Relaxed surfaces of InBPd8 (R-3)

Miller indices refer to the conventional cell with roughly a = 4.9 Å, c = 20.9 Å. A slab's termination, or an adsorbate's site, needn't be the most stable one. Unless it was free, the lattice is the bulk crystal's, which may come from another functional.

A (0001) slab (2 B, 2 In and 16 Pd atoms), relaxed in r2SCAN with the first 7 atoms held:
20
Lattice="4.9241 0 0 -2.462 4.2644 0 0 0 26.0508" pbc="T T F"
Pd 0 0 11.861
Pd 2.462 1.421 11.879
In 0 2.843 11.87
Pd 3.247 0.008 14.172
Pd 0.846 1.448 14.172
Pd 3.294 2.808 14.172
B 0 0 15.371
Pd 0.775 1.422 7.192
Pd -1.618 2.882 7.192
Pd 0.843 4.225 7.192
B 2.462 1.421 8.335
Pd -0.792 1.413 9.578
Pd 1.635 2.872 9.578
Pd -0.843 4.244 9.578
Pd -0.836 1.456 16.566
Pd 1.62 2.812 16.566
Pd -0.783 4.261 16.566
Pd 0 0 18.832
Pd 0 2.843 18.828
In 2.462 1.421 18.929

A (2-1-13) slab (10 B, 10 In and 80 Pd atoms), relaxed in r2SCAN:
100
Lattice="8.5288 0 0 -2.8429 14.8446 0 0 0 25.9532" pbc="T T F"
Pd 5.718 2.902 8.194
Pd -0.035 3.272 8.247
Pd 7.183 0.688 8.343
Pd 2.892 3.282 8.266
Pd 1.435 5.916 8.325
Pd 4.165 5.886 8.309
Pd 7.263 5.986 8.264
Pd -1.477 10.705 8.314
Pd 1.485 10.794 8.288
Pd -0.082 13.204 8.296
In 4.213 0.637 8.368
Pd 1.407 0.807 8.355
Pd 5.699 8.305 8.408
Pd 0.055 8.378 8.395
In 2.87 8.379 8.386
Pd 4.269 10.761 8.414
Pd 2.876 13.192 8.382
Pd 5.67 13.16 8.394
B 5.766 4.795 8.481
B 1.403 4.131 9.392
B -0.025 11.52 9.483
Pd 7.136 2.449 10.559
Pd 1.425 2.463 10.637
Pd 4.222 2.458 10.58
Pd -0.019 4.987 10.648
Pd 2.844 4.981 10.646
Pd 5.673 4.999 10.55
In -2.829 14.819 10.633
Pd 2.812 0.004 10.671
Pd 4.254 7.439 10.677
In -1.411 7.455 10.661
Pd 1.415 7.462 10.687
Pd 0.007 9.886 10.739
Pd 2.788 9.92 10.687
Pd 5.709 9.893 10.667
Pd -1.458 12.372 10.717
Pd 1.431 12.414 10.68
Pd 4.239 12.413 10.665
Pd 2.85 14.836 10.654
B 5.692 3.261 11.764
B 4.27 10.736 11.86
Pd -0.039 1.632 12.904
Pd 2.88 1.639 12.9
Pd 1.408 4.178 12.926
Pd 7.135 4.159 12.937
Pd 5.694 1.603 12.967
Pd 4.243 4.152 12.954
Pd -0.014 6.599 12.979
In 2.843 6.606 12.977
Pd 5.7 6.612 12.974
Pd 4.278 9.033 13.027
Pd -1.449 9.053 13.016
Pd 1.443 9.059 12.999
Pd -0.008 11.608 12.986
Pd 5.725 11.58 13.05
Pd -1.431 14.022 12.979
In 1.421 14.028 12.977
Pd 4.274 14.034 12.975
Pd 2.806 11.572 13.054
B 1.416 2.475 14.094
B -0.006 9.95 14.189
Pd 7.144 0.839 15.236
Pd 5.679 3.325 15.215
Pd 1.446 0.798 15.289
Pd 4.255 0.798 15.274
Pd -0.023 3.319 15.286
Pd 2.898 3.291 15.266
Pd 4.27 5.749 15.266
Pd 1.432 5.773 15.276
In 7.097 5.757 15.292
Pd 2.842 8.231 15.307
Pd 5.704 8.224 15.306
Pd 4.261 10.748 15.316
Pd -0.007 13.22 15.299
Pd 2.874 13.208 15.282
In 5.671 13.237 15.32
Pd 0.012 8.212 15.403
Pd -1.45 10.762 15.395
Pd 1.464 10.753 15.373
B 5.711 1.691 16.47
B 4.283 9.08 16.561
Pd 1.417 2.451 17.539
Pd -0.014 4.907 17.546
B -0.08 8.417 17.472
Pd 2.81 0.019 17.571
Pd 0.016 0.051 17.56
Pd 7.163 2.506 17.639
In 2.816 4.833 17.567
Pd 5.631 4.833 17.558
Pd 1.521 7.325 17.644
Pd 4.251 7.295 17.628
Pd 4.279 12.405 17.598
Pd -1.497 12.524 17.61
In 1.473 12.574 17.585
Pd 5.767 0.008 17.657
Pd 4.201 2.417 17.665
Pd 6.951 7.225 17.69
Pd 2.794 9.929 17.687
Pd 5.721 9.939 17.706
Pd -0.032 10.309 17.76

A (10-11) slab (6 B, 6 In and 48 Pd atoms), relaxed in r2SCAN:
60
Lattice="7.5572 0 0 3.2084 9.3109 0 0 0 26.8774" pbc="T T F"
In 0.079 0.014 7.414
Pd 8.159 8.499 7.626
Pd 6.565 3.861 7.692
Pd 3.64 3.05 8.127
Pd 5.298 7.631 8.097
Pd 1.036 2.233 8.629
Pd 2.662 6.886 8.61
Pd 5.904 1.379 9.02
Pd 7.57 6.04 8.979
B 5.327 3.357 9.169
B 6.982 7.985 9.213
Pd 3.197 0.653 9.421
Pd 4.789 5.329 9.463
Pd 2.102 4.495 9.925
Pd 3.746 9.118 10.051
Pd 6.998 3.691 10.442
Pd 8.618 8.336 10.457
Pd 4.261 2.865 10.908
Pd 5.889 7.503 10.92
In 1.606 2.069 11.34
In 3.203 6.696 11.356
Pd 6.483 1.258 11.78
Pd 8.08 5.897 11.759
Pd 3.724 0.433 12.244
Pd 5.324 5.085 12.262
Pd 2.676 4.292 12.727
Pd 4.291 8.931 12.781
Pd 7.543 3.435 13.209
Pd 9.159 8.088 13.218
B 5.383 0.749 13.439
B 6.987 5.405 13.439
Pd 4.815 2.722 13.659
Pd 6.431 7.374 13.668
Pd 2.126 1.878 14.096
Pd 3.741 6.518 14.15
Pd 7.042 1.066 14.633
Pd 8.65 5.725 14.616
Pd 4.283 0.24 15.097
Pd 5.894 4.912 15.118
In 3.214 4.113 15.521
In 4.811 8.74 15.537
Pd 8.085 3.306 15.958
Pd 9.713 7.945 15.969
Pd 5.356 2.474 16.42
Pd 6.976 7.118 16.436
Pd 2.671 1.691 16.826
Pd 4.315 6.315 16.953
Pd 9.185 5.48 17.414
Pd 7.568 0.845 17.456
B 6.992 2.825 17.664
B 8.647 7.453 17.709
Pd 4.862 0.119 17.858
Pd 6.404 4.769 17.899
Pd 5.381 8.577 18.248
Pd 3.755 3.924 18.267
Pd 1.119 3.178 18.781
Pd 2.777 7.759 18.751
Pd 7.409 6.948 19.186
Pd 5.815 2.31 19.251
In 3.129 1.484 19.464

A (01-12) slab (3 B, 3 In and 24 Pd atoms), relaxed in r2SCAN:
30
Lattice="4.9241 0 0 0 7.5572 0 0 0 25.8284" pbc="T T F"
Pd 3.311 3.118 7.253
Pd 2.371 0.577 7.814
Pd 1.619 5.491 8.084
Pd 0.757 2.725 8.518
In 4.841 0.02 8.914
B 2.47 3.821 8.909
Pd 4.145 4.939 9.382
Pd 3.287 2.16 9.909
Pd 2.447 7.042 10.318
Pd 1.629 4.362 10.741
Pd 0.832 1.61 11.121
Pd 4.912 6.491 11.587
Pd 4.114 3.848 12.011
Pd 3.233 1.072 12.481
B 0 2.174 12.914
In 2.462 5.953 12.914
Pd 1.691 3.277 13.348
Pd 0.81 0.501 13.817
Pd 0.012 5.415 14.242
Pd 4.092 2.739 14.707
Pd 3.295 7.544 15.088
Pd 2.477 4.864 15.51
Pd 1.637 2.189 15.919
Pd 0.779 6.967 16.447
B 2.454 0.528 16.92
In 0.083 4.329 16.914
Pd 4.167 1.623 17.31
Pd 3.305 6.415 17.744
Pd 2.553 3.772 18.015
Pd 1.613 1.231 18.576

A (0001) slab (2 B, 2 In and 16 Pd atoms), relaxed in RPBE with the first 10 atoms held:
20
Lattice="5.0185 0 0 -2.5093 4.3462 0 0 0 26.2413" pbc="T T F"
In 2.509 1.449 5.874
Pd 0 0 5.975
Pd 0 2.897 5.959
Pd 3.364 0.021 8.283
Pd 0.846 1.423 8.283
Pd 3.318 2.902 8.283
B 0 2.897 9.493
Pd 1.667 0.027 10.705
Pd 4.161 1.43 10.705
Pd 1.7 2.889 10.705
Pd 2.509 1.449 13.024
In 0 0 13.064
Pd 0 2.897 13.054
Pd 0.817 1.46 15.386
Pd -1.653 2.909 15.386
Pd 0.836 4.324 15.386
B 2.509 1.449 16.64
Pd -0.802 1.447 17.801
Pd 1.657 2.928 17.801
Pd -0.855 4.317 17.801

A (0001) slab with C added as an adsorbate (6 B, 1 C, 6 In and 48 Pd atoms), relaxed in RPBE with the first 30 atoms held:
61
Lattice="0 8.6924 0 -7.5278 4.3462 0 0 0 26.2413" pbc="T T F"
In -2.509 1.449 5.874
In -5.019 5.795 5.874
In 0 5.795 5.874
Pd 0 0 5.975
Pd -5.019 2.897 5.959
Pd 0 2.897 5.959
Pd -2.509 4.346 5.975
Pd -2.509 7.244 5.959
Pd -5.019 8.692 5.975
Pd -1.7 2.902 8.283
Pd -4.164 4.367 8.283
Pd -6.682 5.769 8.283
Pd -1.663 5.769 8.283
Pd -4.209 7.248 8.283
Pd -6.674 8.713 8.283
Pd -1.655 8.713 8.283
Pd -4.173 10.115 8.283
Pd -6.719 11.595 8.283
B -5.019 2.897 9.493
B 0 2.897 9.493
B -2.509 7.244 9.493
Pd -0.857 1.43 10.705
Pd -3.319 2.889 10.705
Pd -5.861 4.374 10.705
Pd -0.842 4.374 10.705
Pd -3.367 5.776 10.705
Pd -5.828 7.235 10.705
Pd -0.81 7.235 10.705
Pd -3.351 8.72 10.705
Pd -5.876 10.122 10.705
Pd -2.517 1.453 13.027
Pd -5.011 5.799 13.027
Pd 0 5.787 13.027
In -5.019 8.692 13.046
In 0 0 13.052
Pd -5.018 2.913 13.064
Pd -0.014 2.891 13.064
In -2.509 4.346 13.075
Pd -2.497 7.235 13.064
Pd -1.657 2.896 15.43
Pd -4.191 4.333 15.43
Pd -6.698 5.799 15.381
Pd -1.68 5.81 15.43
Pd -4.143 7.273 15.381
Pd -6.685 8.644 15.381
Pd -1.673 8.685 15.381
Pd -4.227 10.16 15.381
Pd -6.685 11.593 15.381
B -5.014 5.86 16.618
B -7.473 10.105 16.618
B -2.568 10.112 16.618
Pd -3.329 2.905 17.831
Pd -0.852 4.357 17.831
Pd -3.347 5.777 17.831
Pd -5.86 7.288 17.825
Pd -3.382 8.666 17.825
Pd -5.814 10.123 17.825
Pd -0.778 1.489 17.891
Pd -5.849 4.276 17.891
Pd -0.9 7.274 17.891
C 0 0 18.804

A (0001) slab with C added as an adsorbate (6 B, 1 C, 6 In and 48 Pd atoms), relaxed in RPBE with the first 30 atoms held:
61
Lattice="0 8.6924 0 -7.5278 4.3462 0 0 0 26.2413" pbc="T T F"
In -2.509 1.449 5.874
In -5.019 5.795 5.874
In 0 5.795 5.874
Pd 0 0 5.975
Pd -5.019 2.897 5.959
Pd 0 2.897 5.959
Pd -2.509 4.346 5.975
Pd -2.509 7.244 5.959
Pd -5.019 8.692 5.975
Pd -1.7 2.902 8.283
Pd -4.164 4.367 8.283
Pd -6.682 5.769 8.283
Pd -1.663 5.769 8.283
Pd -4.209 7.248 8.283
Pd -6.674 8.713 8.283
Pd -1.655 8.713 8.283
Pd -4.173 10.115 8.283
Pd -6.719 11.595 8.283
B -5.019 2.897 9.493
B 0 2.897 9.493
B -2.509 7.244 9.493
Pd -0.857 1.43 10.705
Pd -3.319 2.889 10.705
Pd -5.861 4.374 10.705
Pd -0.842 4.374 10.705
Pd -3.367 5.776 10.705
Pd -5.828 7.235 10.705
Pd -0.81 7.235 10.705
Pd -3.351 8.72 10.705
Pd -5.876 10.122 10.705
Pd -2.5 1.459 13.04
In -2.508 4.37 13.038
Pd -5.022 5.791 13.025
Pd -0.004 5.8 13.032
Pd -7.512 7.26 13.048
Pd -2.509 7.259 13.075
In -5.012 8.701 13.064
In -0.006 8.688 13.061
Pd -5.016 11.578 13.067
Pd -1.615 2.984 15.355
Pd -4.151 4.306 15.373
Pd -6.741 5.826 15.376
Pd -1.689 5.837 15.416
Pd -4.177 7.234 15.395
Pd -6.664 8.693 15.417
Pd -1.7 8.683 15.434
Pd -4.186 10.134 15.437
Pd -6.667 11.622 15.395
B -5.061 5.72 16.528
B -2.441 1.57 16.562
B -7.517 10.169 16.644
Pd -0.796 1.479 17.806
Pd -3.337 2.95 17.809
Pd -5.859 4.343 17.817
Pd -0.833 4.353 17.838
Pd -0.811 7.295 17.842
Pd -5.829 10.188 17.84
Pd -3.327 5.806 17.897
Pd -5.842 7.269 17.896
Pd -3.296 8.796 18.073
C -4.153 7.275 18.792

A (0001) slab with CH3 added as an adsorbate (6 B, 1 C, 3 H, 6 In and 48 Pd atoms), relaxed in RPBE with the first 30 atoms held:
64
Lattice="0 8.6924 0 -7.5278 4.3462 0 0 0 26.2413" pbc="T T F"
In -2.509 1.449 5.874
In -5.019 5.795 5.874
In 0 5.795 5.874
Pd 0 0 5.975
Pd -5.019 2.897 5.959
Pd 0 2.897 5.959
Pd -2.509 4.346 5.975
Pd -2.509 7.244 5.959
Pd -5.019 8.692 5.975
Pd -1.7 2.902 8.283
Pd -4.164 4.367 8.283
Pd -6.682 5.769 8.283
Pd -1.663 5.769 8.283
Pd -4.209 7.248 8.283
Pd -6.674 8.713 8.283
Pd -1.655 8.713 8.283
Pd -4.173 10.115 8.283
Pd -6.719 11.595 8.283
B -5.019 2.897 9.493
B 0 2.897 9.493
B -2.509 7.244 9.493
Pd -0.857 1.43 10.705
Pd -3.319 2.889 10.705
Pd -5.861 4.374 10.705
Pd -0.842 4.374 10.705
Pd -3.367 5.776 10.705
Pd -5.828 7.235 10.705
Pd -0.81 7.235 10.705
Pd -3.351 8.72 10.705
Pd -5.876 10.122 10.705
Pd -2.504 1.449 13.016
Pd -5.017 5.798 13.036
Pd -7.524 10.143 13.018
Pd -5.012 2.893 13.055
In -7.522 4.344 13.059
In -2.501 4.346 13.054
Pd -7.519 7.238 13.071
Pd -2.505 7.246 13.061
In -5.015 8.69 13.062
Pd -1.648 2.906 15.384
Pd -4.168 4.313 15.377
Pd -6.694 5.814 15.419
Pd -1.681 5.801 15.383
Pd -4.171 7.245 15.41
Pd -6.678 8.665 15.394
Pd -1.657 8.668 15.38
Pd -4.189 10.143 15.378
Pd -6.661 11.598 15.385
B -2.5 1.444 16.636
B -7.523 10.147 16.644
B -4.99 5.761 16.653
Pd -0.792 1.433 17.796
Pd -3.348 2.919 17.804
Pd -5.86 4.295 17.8
Pd -0.835 4.306 17.796
Pd -3.283 5.778 17.796
Pd -0.839 7.268 17.813
Pd -3.349 8.654 17.796
Pd -5.806 10.124 17.794
Pd -5.854 7.255 17.924
C -5.765 7.109 20.007
H -6.285 6.203 20.335
H -4.717 7.103 20.325
H -6.281 8.014 20.354

A (0001) slab with CH3 added as an adsorbate (6 B, 1 C, 3 H, 6 In and 48 Pd atoms), relaxed in RPBE with the first 30 atoms held:
64
Lattice="0 8.6924 0 -7.5278 4.3462 0 0 0 26.2413" pbc="T T F"
Pd -0.803 1.447 5.936
Pd -3.361 2.927 5.936
Pd -5.873 4.318 5.936
Pd -0.854 4.318 5.936
Pd -3.312 5.794 5.936
Pd -5.871 7.273 5.936
Pd -0.852 7.273 5.936
Pd -3.364 8.664 5.936
Pd -5.821 10.14 5.936
B -2.509 1.449 7.099
B -5.019 5.795 7.099
B 0 5.795 7.099
Pd -1.655 2.911 8.352
Pd -4.18 4.324 8.352
Pd -6.712 5.804 8.352
Pd -1.693 5.804 8.352
Pd -4.164 7.257 8.352
Pd -6.689 8.67 8.352
Pd -1.67 8.67 8.352
Pd -4.203 10.15 8.352
Pd -6.673 11.603 8.352
In 0 0 10.69
Pd -2.509 1.449 10.705
Pd -5.019 2.897 10.675
Pd 0 2.897 10.675
In -2.509 4.346 10.69
Pd -5.019 5.795 10.705
Pd 0 5.795 10.705
Pd -2.509 7.244 10.675
In -5.019 8.692 10.69
Pd -0.858 1.433 13.043
Pd -3.318 2.884 13.034
Pd -5.857 4.377 13.034
Pd -0.839 4.373 13.043
Pd -3.369 5.776 13.031
Pd -5.83 7.232 13.043
Pd -0.808 7.234 13.031
Pd -3.351 8.722 13.031
Pd -5.881 10.124 13.034
B -5.019 2.897 14.245
B -2.509 7.244 14.239
B 0 2.897 14.264
Pd -1.656 5.77 15.449
Pd -4.212 7.241 15.449
Pd -1.66 8.719 15.449
Pd -1.694 2.884 15.476
Pd -4.157 4.369 15.451
Pd -6.669 5.783 15.476
Pd -6.692 8.717 15.476
Pd -4.175 10.108 15.451
Pd -6.723 11.6 15.451
Pd -2.474 4.323 17.743
Pd -7.525 4.389 17.743
Pd -5.057 8.673 17.743
Pd -5.019 2.897 17.77
Pd -2.509 7.244 17.771
In -4.974 5.774 17.857
In -0.004 5.844 17.857
In -2.55 10.113 17.857
Pd 0 2.897 18.047
C 0 2.897 20.137
H -0.003 1.856 20.478
H -0.901 3.42 20.478
H -6.625 7.762 20.478
